Relaxed structures: Pm-3m ScPt(111) on P4/nmm NdOBr(001)

5 cells of ScPt(111) on 6 of NdOBr(001), with [1-21] along [100]; the film is strained by +4.6% and +0.7% in the plane and −1.8% along its normal. The learned potential PET-MAD placed the film on the substrate, for up to three pairs of terminations. DFT then relaxed up to 6 Å on each side of the interface, with the rest of the substrate held and the rest of the film rigid, and the same atoms of each slab alone.

The interface (36 Br, 36 Nd, 36 O, 35 Pt and 35 Sc atoms), relaxed in r2SCAN+rVV10:
178
Lattice="-8.0938 0 0 -4.0469 -12.1407 0 0 0 50.4" pbc="T T F"
Br -10.119 -12.138 7.675
Br -6.072 -12.138 7.675
Br -10.119 -8.091 7.675
Br -6.072 -8.091 7.675
Br -6.072 -4.044 7.675
Br -2.025 -4.044 7.675
Nd -8.092 -10.117 9.303
Nd -4.046 -10.117 9.303
Nd -8.092 -6.07 9.303
Nd -4.046 -6.07 9.303
Nd -8.092 -2.023 9.303
Nd -4.046 -2.023 9.303
O -12.136 -12.139 10.541
O -8.09 -12.139 10.541
O -10.113 -10.116 10.539
O -6.066 -10.116 10.539
O -8.09 -8.092 10.541
O -4.043 -8.092 10.541
O -10.113 -6.069 10.539
O -6.066 -6.069 10.539
O -8.09 -4.045 10.541
O -4.043 -4.045 10.541
O -6.066 -2.022 10.539
O -2.019 -2.022 10.539
Nd -10.116 -12.138 11.781
Nd -6.069 -12.138 11.781
Nd -10.116 -8.091 11.781
Nd -6.069 -8.091 11.781
Nd -6.069 -4.045 11.781
Nd -2.022 -4.045 11.781
Br -8.094 -10.117 13.315
Br -4.047 -10.117 13.315
Br -8.094 -6.07 13.315
Br -4.047 -6.07 13.315
Br -8.094 -2.023 13.315
Br -4.047 -2.023 13.315
Br -10.117 -8.094 15.427
Br -6.07 -8.094 15.427
Br -6.07 -4.047 15.427
Br -2.023 -4.047 15.427
Br -6.07 0 15.427
Br -2.023 0 15.427
Nd -8.094 -10.117 16.942
Nd -4.047 -10.117 16.942
Nd -8.094 -6.07 16.942
Nd -4.047 -6.07 16.942
Nd -8.094 -2.023 16.942
Nd -4.047 -2.023 16.942
O -10.117 -10.117 18.121
O -6.07 -10.117 18.121
O -8.094 -8.094 18.121
O -4.047 -8.094 18.121
O -6.07 -6.07 18.121
O -2.023 -6.07 18.121
O -8.094 -4.047 18.121
O -4.047 -4.047 18.121
O -6.07 -2.023 18.121
O -2.023 -2.023 18.121
O -4.047 0 18.121
O 0 0 18.121
Nd -10.117 -8.094 19.302
Nd -6.07 -8.094 19.302
Nd -6.07 -4.047 19.302
Nd -2.023 -4.047 19.302
Nd -6.07 0 19.302
Nd -2.023 0 19.302
Br -8.094 -10.117 20.816
Br -4.047 -10.117 20.816
Br -8.094 -6.07 20.816
Br -4.047 -6.07 20.816
Br -8.094 -2.023 20.816
Br -4.047 -2.023 20.816
Br -10.117 -8.094 22.928
Br -6.07 -8.094 22.928
Br -6.07 -4.047 22.928
Br -2.023 -4.047 22.928
Br -6.07 0 22.928
Br -2.023 0 22.928
Nd -4.042 -10.115 24.439
Nd -8.089 -2.027 24.441
Nd -8.097 -10.117 24.455
Nd -8.095 -6.072 24.469
Nd -4.047 -6.069 24.466
Nd -4.05 -2.025 24.458
O -10.116 -10.114 25.634
O -6.071 -10.114 25.629
O -4.046 -8.102 25.64
O -8.093 -4.039 25.647
O -6.071 -2.029 25.639
O -2.023 -2.028 25.633
O -8.091 0 25.602
O -4.047 -0.001 25.648
O -8.095 -8.088 25.661
O -6.071 -6.071 25.657
O -2.025 -6.07 25.658
O -4.048 -4.055 25.662
Nd -10.136 -12.139 26.815
Nd -6.049 -12.139 26.792
Nd -10.128 -8.103 26.828
Nd -6.061 -8.107 26.815
Nd -6.079 -4.04 26.829
Nd -2.016 -4.036 26.819
Br -4.044 -10.22 28.409
Br -8.1 -10.092 28.356
Br -4.058 -6.198 28.413
Br -8.104 -5.953 28.406
Br -4.054 -2.058 28.36
Br -8.093 -1.9 28.419
Sc -8.296 -9.799 31.125
Sc -4.244 -7.208 31.103
Sc -8.295 -5.017 31.107
Sc -4.248 -2.421 31.123
Sc -0.194 -0.065 31.06
Pt -5.623 -9.76 32.035
Pt -9.676 -7.331 32.03
Pt -5.627 -4.896 32.032
Pt -1.576 -2.468 32.037
Pt -5.634 -0.045 32.016
Sc -11.025 -9.744 32.825
Sc -6.973 -2.488 32.831
Sc -2.904 -0.037 32.847
Sc -6.955 -7.354 32.851
Sc -2.91 -4.867 32.855
Pt -8.353 -9.762 33.75
Pt -4.264 -7.34 33.73
Pt -8.314 -4.911 33.733
Pt -4.299 -2.476 33.75
Pt -0.204 -0.057 33.692
Sc -5.563 -9.746 34.699
Sc -9.612 -7.3 34.708
Sc -5.563 -4.89 34.709
Sc -1.515 -2.439 34.702
Sc -5.569 -0.023 34.705
Pt -6.863 -12.134 35.599
Pt -10.933 -9.699 35.598
Pt -6.862 -7.298 35.599
Pt -2.817 -4.829 35.605
Pt -6.881 -2.423 35.598
Sc -8.204 -9.714 36.528
Sc -4.157 -7.286 36.528
Sc -8.204 -4.858 36.528
Sc -4.157 -2.43 36.528
Sc -0.11 -0.002 36.528
Pt -5.506 -9.714 37.458
Pt -9.553 -7.286 37.458
Pt -5.506 -4.858 37.458
Pt -1.459 -2.43 37.458
Pt -5.506 -0.002 37.458
Sc -10.883 -9.719 38.37
Sc -6.836 -7.29 38.37
Sc -2.789 -4.862 38.37
Sc -6.836 -2.434 38.37
Sc -2.789 -0.006 38.37
Pt -8.18 -9.719 39.376
Pt -4.133 -7.291 39.376
Pt -8.18 -4.863 39.376
Pt -4.133 -2.435 39.376
Pt -0.086 -0.007 39.376
Sc -5.477 -9.723 40.2
Sc -9.524 -7.295 40.2
Sc -5.478 -4.866 40.2
Sc -1.431 -2.438 40.2
Sc -5.478 -0.01 40.2
Pt -10.851 -9.724 41.058
Pt -6.805 -7.296 41.058
Pt -2.758 -4.868 41.058
Pt -6.805 -2.439 41.058
Pt -2.758 -0.011 41.058
Sc -8.162 -9.723 42.184
Sc -4.115 -7.295 42.184
Sc -8.162 -4.867 42.184
Sc -4.115 -2.439 42.184
Sc -0.068 -0.011 42.184
Pt -5.427 -9.727 42.653
Pt -9.474 -7.299 42.653
Pt -5.427 -4.871 42.653
Pt -1.38 -2.443 42.653
Pt -5.427 -0.015 42.653

The strained slab of Pm-3m ScPt(111) alone (35 Pt and 35 Sc atoms), relaxed in r2SCAN+rVV10:
70
Lattice="-8.0938 0 0 -4.0469 -12.1407 0 0 0 25.6" pbc="T T F"
Sc -8.326 -9.784 7.024
Sc -4.283 -7.347 7.024
Sc -8.333 -4.928 7.024
Sc -4.279 -2.496 7.024
Sc -0.24 -0.068 7.023
Pt -5.657 -9.782 7.924
Pt -9.703 -7.352 7.925
Pt -5.656 -4.926 7.924
Pt -1.609 -2.497 7.923
Pt -5.656 -0.069 7.925
Sc -11.042 -9.782 8.736
Sc -6.996 -7.351 8.738
Sc -2.949 -4.926 8.741
Sc -6.994 -2.496 8.736
Sc -2.95 -0.068 8.74
Pt -8.355 -9.783 9.618
Pt -4.306 -7.38 9.617
Pt -8.351 -4.928 9.618
Pt -4.307 -2.512 9.617
Pt -0.257 -0.081 9.617
Sc -5.602 -9.771 10.602
Sc -9.649 -7.334 10.603
Sc -5.601 -4.915 10.603
Sc -1.554 -2.48 10.602
Sc -5.603 -0.054 10.603
Pt -10.959 -9.733 11.505
Pt -6.912 -7.325 11.505
Pt -2.865 -4.868 11.506
Pt -6.912 -2.465 11.504
Pt -2.865 -0.034 11.506
Sc -8.248 -9.746 12.425
Sc -4.201 -7.318 12.425
Sc -8.248 -4.89 12.425
Sc -4.201 -2.462 12.425
Sc -0.154 -0.034 12.425
Pt -5.55 -9.746 13.355
Pt -9.597 -7.318 13.355
Pt -5.55 -4.89 13.355
Pt -1.503 -2.462 13.355
Pt -5.55 -0.034 13.355
Sc -10.927 -9.75 14.267
Sc -6.88 -7.322 14.267
Sc -2.834 -4.894 14.267
Sc -6.88 -2.466 14.267
Sc -2.834 -0.038 14.267
Pt -8.224 -9.751 15.273
Pt -4.177 -7.323 15.273
Pt -8.224 -4.894 15.273
Pt -4.177 -2.466 15.273
Pt -0.131 -0.038 15.273
Sc -5.522 -9.754 16.098
Sc -9.569 -7.326 16.098
Sc -5.522 -4.898 16.098
Sc -1.475 -2.47 16.098
Sc -5.522 -0.042 16.098
Pt -10.896 -9.755 16.956
Pt -6.849 -7.327 16.956
Pt -2.802 -4.899 16.956
Pt -6.849 -2.471 16.956
Pt -2.802 -0.043 16.956
Sc -8.206 -9.755 18.082
Sc -4.159 -7.327 18.082
Sc -8.206 -4.899 18.082
Sc -4.159 -2.47 18.082
Sc -0.112 -0.042 18.082
Pt -5.471 -9.759 18.551
Pt -9.518 -7.331 18.551
Pt -5.471 -4.903 18.551
Pt -1.425 -2.475 18.551
Pt -5.471 -0.047 18.551

The interface (36 Br, 36 Nd, 36 O, 35 Pt and 35 Sc atoms), relaxed in r2SCAN+rVV10:
178
Lattice="-8.0938 0 0 -4.0469 -12.1407 0 0 0 48" pbc="T T F"
Br -10.119 -12.138 6.684
Br -6.072 -12.138 6.684
Br -10.119 -8.091 6.684
Br -6.072 -8.091 6.684
Br -6.072 -4.044 6.684
Br -2.025 -4.044 6.684
Nd -8.092 -10.117 8.312
Nd -4.046 -10.117 8.312
Nd -8.092 -6.07 8.312
Nd -4.046 -6.07 8.312
Nd -8.092 -2.023 8.312
Nd -4.046 -2.023 8.312
O -12.136 -12.139 9.55
O -8.09 -12.139 9.55
O -10.113 -10.116 9.548
O -6.066 -10.116 9.548
O -8.09 -8.092 9.55
O -4.043 -8.092 9.55
O -10.113 -6.069 9.548
O -6.066 -6.069 9.548
O -8.09 -4.045 9.55
O -4.043 -4.045 9.55
O -6.066 -2.022 9.548
O -2.019 -2.022 9.548
Nd -10.116 -12.138 10.79
Nd -6.069 -12.138 10.79
Nd -10.116 -8.091 10.79
Nd -6.069 -8.091 10.79
Nd -6.069 -4.045 10.79
Nd -2.022 -4.045 10.79
Br -8.094 -10.117 12.324
Br -4.047 -10.117 12.324
Br -8.094 -6.07 12.324
Br -4.047 -6.07 12.324
Br -8.094 -2.023 12.324
Br -4.047 -2.023 12.324
Br -10.117 -8.094 14.436
Br -6.07 -8.094 14.436
Br -6.07 -4.047 14.436
Br -2.023 -4.047 14.436
Br -6.07 0 14.436
Br -2.023 0 14.436
Nd -8.094 -10.117 15.95
Nd -4.047 -10.117 15.95
Nd -8.094 -6.07 15.95
Nd -4.047 -6.07 15.95
Nd -8.094 -2.023 15.95
Nd -4.047 -2.023 15.95
O -10.117 -10.117 17.13
O -6.07 -10.117 17.13
O -8.094 -8.094 17.13
O -4.047 -8.094 17.13
O -6.07 -6.07 17.13
O -2.023 -6.07 17.13
O -8.094 -4.047 17.13
O -4.047 -4.047 17.13
O -6.07 -2.023 17.13
O -2.023 -2.023 17.13
O -4.047 0 17.13
O 0 0 17.13
Nd -10.117 -8.094 18.31
Nd -6.07 -8.094 18.31
Nd -6.07 -4.047 18.31
Nd -2.023 -4.047 18.31
Nd -6.07 0 18.31
Nd -2.023 0 18.31
Br -8.094 -10.117 19.825
Br -4.047 -10.117 19.825
Br -8.094 -6.07 19.825
Br -4.047 -6.07 19.825
Br -8.094 -2.023 19.825
Br -4.047 -2.023 19.825
Br -10.117 -8.094 21.936
Br -6.07 -8.094 21.936
Br -6.07 -4.047 21.936
Br -2.023 -4.047 21.936
Br -6.07 0 21.936
Br -2.023 0 21.936
Nd -8.103 -10.114 23.439
Nd -4.042 -10.115 23.448
Nd -4.054 -2.028 23.442
Nd -8.095 -6.067 23.46
Nd -4.046 -6.072 23.462
Nd -8.089 -2.027 23.451
O -10.123 -10.114 24.629
O -6.068 -10.115 24.622
O -8.096 -8.096 24.627
O -6.07 -6.071 24.649
O -4.048 -4.044 24.635
O -6.075 -2.028 24.633
O -2.021 -2.026 24.626
O -4.051 0 24.602
O -0.002 -0.001 24.642
O -4.048 -8.089 24.655
O -2.023 -6.068 24.651
O -8.095 -4.053 24.657
Nd -6.088 -12.139 25.778
Nd -10.111 -8.099 25.829
Nd -6.082 -8.105 25.805
Nd -6.066 -4.044 25.828
Nd -2.033 -4.037 25.815
Nd -6.062 0.001 25.818
Br -8.116 -10.162 27.307
Br -4.036 -10.1 27.347
Br -4.06 -1.961 27.319
Br -8.077 -6.181 27.378
Br -4.03 -5.971 27.377
Br -8.081 -2.054 27.353
Pt -6.415 -0.07 29.741
Pt -6.442 -9.733 29.79
Pt -10.472 -7.472 29.756
Pt -6.426 -4.821 29.768
Pt -2.393 -2.594 29.784
Sc -3.752 -9.824 30.217
Sc -7.79 -7.291 30.229
Sc -3.742 -5.008 30.22
Sc -7.798 -2.458 30.217
Sc -3.744 -0.087 30.281
Pt -9.137 -9.809 31.34
Pt -5.123 -7.33 31.323
Pt -9.165 -4.962 31.325
Pt -5.092 -2.48 31.334
Pt -1.09 -0.079 31.33
Sc -6.435 -9.766 32.239
Sc -10.48 -7.388 32.217
Sc -6.434 -4.894 32.225
Sc -2.387 -2.532 32.236
Sc -6.442 -0.067 32.211
Pt -3.756 -9.8 33.091
Pt -7.798 -7.306 33.077
Pt -3.751 -4.979 33.081
Pt -7.802 -2.472 33.089
Pt -3.756 -0.08 33.085
Sc -9.115 -9.777 34.011
Sc -5.075 -7.343 34.012
Sc -9.121 -4.924 34.012
Sc -5.068 -2.487 34.01
Sc -1.032 -0.063 34.015
Pt -6.39 -9.762 34.949
Pt -10.437 -7.333 34.949
Pt -6.39 -4.905 34.949
Pt -2.343 -2.477 34.949
Pt -6.39 -0.049 34.949
Sc -3.692 -9.762 35.879
Sc -7.739 -7.333 35.879
Sc -3.692 -4.905 35.879
Sc -7.739 -2.477 35.879
Sc -3.692 -0.049 35.879
Pt -9.073 -9.764 36.835
Pt -5.026 -7.336 36.835
Pt -9.073 -4.908 36.835
Pt -5.026 -2.48 36.835
Pt -0.98 -0.052 36.835
Sc -6.349 -9.768 37.701
Sc -10.396 -7.34 37.701
Sc -6.349 -4.912 37.701
Sc -2.303 -2.484 37.701
Sc -6.349 -0.056 37.701
Pt -3.623 -9.773 38.638
Pt -7.669 -7.345 38.638
Pt -3.623 -4.917 38.638
Pt -7.67 -2.489 38.638
Pt -3.623 -0.06 38.638
Sc -9.028 -9.769 39.584
Sc -4.981 -7.34 39.584
Sc -9.028 -4.912 39.584
Sc -4.981 -2.484 39.584
Sc -0.934 -0.056 39.584
Pt -6.339 -9.774 40.396
Pt -10.386 -7.346 40.396
Pt -6.339 -4.918 40.396
Pt -2.292 -2.49 40.396
Pt -6.339 -0.061 40.396
Sc -3.655 -9.765 41.258
Sc -7.702 -7.337 41.258
Sc -3.655 -4.909 41.258
Sc -7.702 -2.48 41.258
Sc -3.655 -0.052 41.258

The strained slab of Pm-3m ScPt(111) alone (35 Pt and 35 Sc atoms), relaxed in r2SCAN+rVV10:
70
Lattice="-8.0938 0 0 -4.0469 -12.1407 0 0 0 25.6" pbc="T T F"
Pt -6.473 -9.791 7.067
Pt -10.518 -7.363 7.068
Pt -6.471 -4.936 7.067
Pt -2.424 -2.507 7.068
Pt -6.472 -0.08 7.068
Sc -3.734 -9.786 7.547
Sc -7.78 -7.358 7.547
Sc -3.732 -4.93 7.547
Sc -7.779 -2.502 7.547
Sc -3.733 -0.074 7.547
Pt -9.141 -9.786 8.619
Pt -5.093 -7.359 8.62
Pt -9.14 -4.929 8.619
Pt -5.093 -2.501 8.619
Pt -1.046 -0.073 8.621
Sc -6.428 -9.786 9.509
Sc -10.474 -7.358 9.509
Sc -6.426 -4.93 9.509
Sc -2.38 -2.501 9.51
Sc -6.428 -0.074 9.51
Pt -3.742 -9.781 10.374
Pt -7.788 -7.352 10.375
Pt -3.741 -4.924 10.375
Pt -7.788 -2.499 10.375
Pt -3.742 -0.069 10.375
Sc -9.113 -9.781 11.298
Sc -5.066 -7.353 11.298
Sc -9.112 -4.925 11.298
Sc -5.066 -2.496 11.299
Sc -1.019 -0.068 11.299
Pt -6.388 -9.773 12.243
Pt -10.435 -7.345 12.243
Pt -6.388 -4.917 12.243
Pt -2.341 -2.489 12.243
Pt -6.388 -0.061 12.243
Sc -3.69 -9.773 13.173
Sc -7.737 -7.345 13.173
Sc -3.69 -4.917 13.173
Sc -7.737 -2.489 13.173
Sc -3.69 -0.061 13.173
Pt -9.071 -9.776 14.129
Pt -5.024 -7.348 14.129
Pt -9.071 -4.92 14.129
Pt -5.024 -2.491 14.129
Pt -0.978 -0.063 14.129
Sc -6.347 -9.78 14.995
Sc -10.394 -7.352 14.995
Sc -6.348 -4.924 14.995
Sc -2.301 -2.495 14.995
Sc -6.348 -0.067 14.995
Pt -3.621 -9.784 15.932
Pt -7.668 -7.356 15.932
Pt -3.621 -4.928 15.932
Pt -7.668 -2.5 15.932
Pt -3.621 -0.072 15.932
Sc -9.026 -9.78 16.877
Sc -4.979 -7.352 16.877
Sc -9.026 -4.924 16.877
Sc -4.979 -2.496 16.877
Sc -0.933 -0.068 16.877
Pt -6.337 -9.786 17.69
Pt -10.384 -7.357 17.69
Pt -6.337 -4.929 17.69
Pt -2.291 -2.501 17.69
Pt -6.337 -0.073 17.69
Sc -3.653 -9.776 18.552
Sc -7.7 -7.348 18.552
Sc -3.653 -4.92 18.552
Sc -7.7 -2.492 18.552
Sc -3.653 -0.064 18.552
